Relaxed surfaces of TaCa2Na3O6 (Fddd)

Miller indices refer to the conventional cell with roughly a = 6.6 Å, b = 9.5 Å, c = 19.6 Å. A slab's termination, or an adsorbate's site, needn't be the most stable one. Unless it was free, the lattice is the bulk crystal's, which may come from another functional.

A (103) slab (20 Ca, 30 Na, 60 O and 10 Ta atoms), relaxed in r2SCAN:
120
Lattice="9.4609 0 0 0 13.899 0 0 0 24.8737" pbc="T T F"
Na 1.149 6.851 7.627
Na 3.582 13.801 7.627
Na 1.235 2.22 7.726
O 5.505 4.536 7.705
Na 8.424 4.597 7.714
Ca 5.989 6.804 7.739
O 8.224 6.906 7.668
Na 3.495 9.169 7.726
Na 5.768 11.547 7.714
O 8.686 11.485 7.705
Ca 8.202 13.753 7.739
O 5.967 13.856 7.668
Ca 5.89 2.196 7.779
O 3.595 2.574 7.801
O 1.627 4.542 7.812
O 3.601 6.5 7.839
Ca 8.301 9.145 7.779
O 1.135 9.523 7.801
O 3.103 11.491 7.812
O 1.129 13.45 7.839
O 8.238 2.205 8.084
Ta 3.554 4.517 8.07
O 5.953 9.154 8.084
Ta 1.177 11.466 8.07
O 3.549 4.542 9.953
Na 8.296 6.817 10.018
O 1.181 11.492 9.953
Na 5.896 13.767 10.018
O 8.325 0.196 10.063
Na 3.611 2.145 10.126
O 0.822 2.244 10.102
Ta 8.258 2.222 10.076
O 6.25 2.253 10.085
O 8.314 4.241 10.138
Ca 1.119 4.519 10.099
O 5.867 7.145 10.063
Na 1.12 9.095 10.126
O 3.908 9.193 10.102
Ta 5.934 9.171 10.076
O 7.942 9.202 10.085
O 5.877 11.191 10.138
Ca 3.611 11.468 10.099
Ca 1.185 0.011 10.161
Na 6.001 4.61 10.157
Ca 3.546 6.96 10.161
Na 8.191 11.559 10.157
O 1.244 6.816 10.43
O 3.487 13.766 10.43
O 8.226 2.219 12.12
O 5.966 9.168 12.12
Ca 5.92 2.17 12.386
Na 3.56 4.466 12.415
O 1.145 4.808 12.417
Ta 1.185 6.834 12.437
O 3.209 6.834 12.437
Na 5.914 6.834 12.437
O 8.641 6.834 12.437
Ca 8.271 9.12 12.386
Na 1.171 11.415 12.415
O 3.586 11.757 12.417
O 1.522 13.784 12.437
Ta 3.545 13.784 12.437
O 5.551 13.784 12.437
Na 8.278 13.784 12.437
O 3.586 1.911 12.457
Na 1.171 2.253 12.459
Ca 8.271 4.549 12.488
O 1.145 8.861 12.457
Na 3.56 9.203 12.459
Ca 5.92 11.498 12.488
O 5.966 4.5 12.754
O 8.226 11.45 12.754
O 1.244 6.852 14.443
O 3.487 13.802 14.443
Na 8.191 2.109 14.717
O 5.877 2.478 14.736
Na 1.12 4.574 14.748
Ca 3.546 6.708 14.712
Na 6.001 9.059 14.717
O 8.314 9.427 14.736
Na 3.611 11.523 14.748
Ca 1.185 13.658 14.712
Ca 3.611 2.2 14.775
O 3.908 4.475 14.772
Ta 5.934 4.497 14.798
O 7.942 4.466 14.789
O 5.867 6.523 14.81
Ca 1.119 9.15 14.775
O 0.822 11.425 14.772
O 6.25 11.416 14.789
Ta 8.258 11.447 14.798
O 8.325 13.473 14.81
O 1.181 2.177 14.92
Na 8.296 6.851 14.856
O 3.549 9.126 14.92
Na 5.896 13.8 14.856
Ta 1.177 2.202 16.803
O 5.953 4.514 16.79
Ta 3.554 9.151 16.803
O 8.238 11.464 16.79
O 1.129 0.219 17.034
O 3.601 7.168 17.034
O 3.103 2.177 17.062
O 1.135 4.145 17.073
Na 3.495 4.499 17.148
Ca 8.301 4.523 17.094
Ca 5.989 6.865 17.134
O 1.627 9.127 17.062
O 3.595 11.095 17.073
Na 1.235 11.449 17.148
Ca 5.89 11.472 17.094
Ca 8.202 13.814 17.134
Na 5.768 2.122 17.16
O 8.686 2.183 17.169
Na 1.149 6.817 17.247
O 8.224 6.762 17.206
O 5.505 9.133 17.169
Na 8.424 9.071 17.16
O 5.967 13.712 17.206
Na 3.582 13.767 17.247

A (010) slab (12 Ca, 18 Na, 36 O and 6 Ta atoms), relaxed in r2SCAN:
72
Lattice="6.5737 0 0 -3.2869 9.7954 0 0 0 27.5568" pbc="T T F"
Na -2.465 7.347 7.634
O -0.822 2.449 7.697
Na 0.765 0.766 7.835
Ca 4.167 0.906 7.794
Ca 0.763 3.991 7.794
Na 4.166 4.132 7.835
O -0.523 5.959 7.77
O 2.167 8.734 7.77
O 2.216 5.944 7.915
O -0.573 8.749 7.915
Ta 0.822 7.347 8.114
O 2.465 2.449 8.195
O 0.822 7.347 9.993
O 3.87 0.991 10.14
Na -0.822 2.449 10.086
O 1.061 3.906 10.14
Ta 2.465 2.449 10.185
Na -0.84 5.595 10.245
Ca 2.527 5.72 10.232
Ca -0.883 8.973 10.232
Na 2.483 9.098 10.245
O 1.04 1.01 10.264
O 3.891 3.888 10.264
O -2.465 7.347 10.587
O 2.465 2.449 12.213
Na 4.109 0.758 12.58
Ca 0.822 0.886 12.597
Ca 4.108 4.012 12.597
Na 0.821 4.139 12.58
O -1.047 5.902 12.626
O 2.691 5.901 12.553
Ta -2.465 7.347 12.593
Na 0.822 7.347 12.592
O -1.048 8.792 12.553
O 2.69 8.791 12.626
O -0.822 2.449 12.961
O -2.465 7.347 14.596
O 0.597 1.004 14.93
O 4.333 3.893 14.93
O 4.335 1.003 15.003
Ta -0.822 2.449 14.964
Na 2.465 2.449 14.965
O 0.596 3.895 15.003
Na 2.465 5.656 14.977
Ca -0.821 5.784 14.96
Ca 2.464 8.909 14.96
Na -0.822 9.037 14.977
O 0.822 7.347 15.344
O -0.822 2.449 16.97
Na 0.804 0.697 17.312
Ca 4.17 0.822 17.325
Ca 0.76 4.075 17.325
Na 4.127 4.201 17.312
O -0.604 5.907 17.292
O 2.247 8.786 17.292
O 2.226 5.889 17.416
Ta 0.822 7.347 17.372
O -0.583 8.804 17.416
Na -2.465 7.347 17.471
O 2.465 2.449 17.564
Ta 2.465 2.449 19.443
O 0.822 7.347 19.362
O 3.859 1.047 19.642
O 1.071 3.851 19.642
Na -0.879 5.664 19.722
Na 2.522 9.03 19.722
O 1.12 1.062 19.787
O 3.81 3.836 19.787
Ca 2.524 5.804 19.763
Ca -0.88 8.889 19.763
Na -0.822 2.449 19.923
O -2.465 7.347 19.86
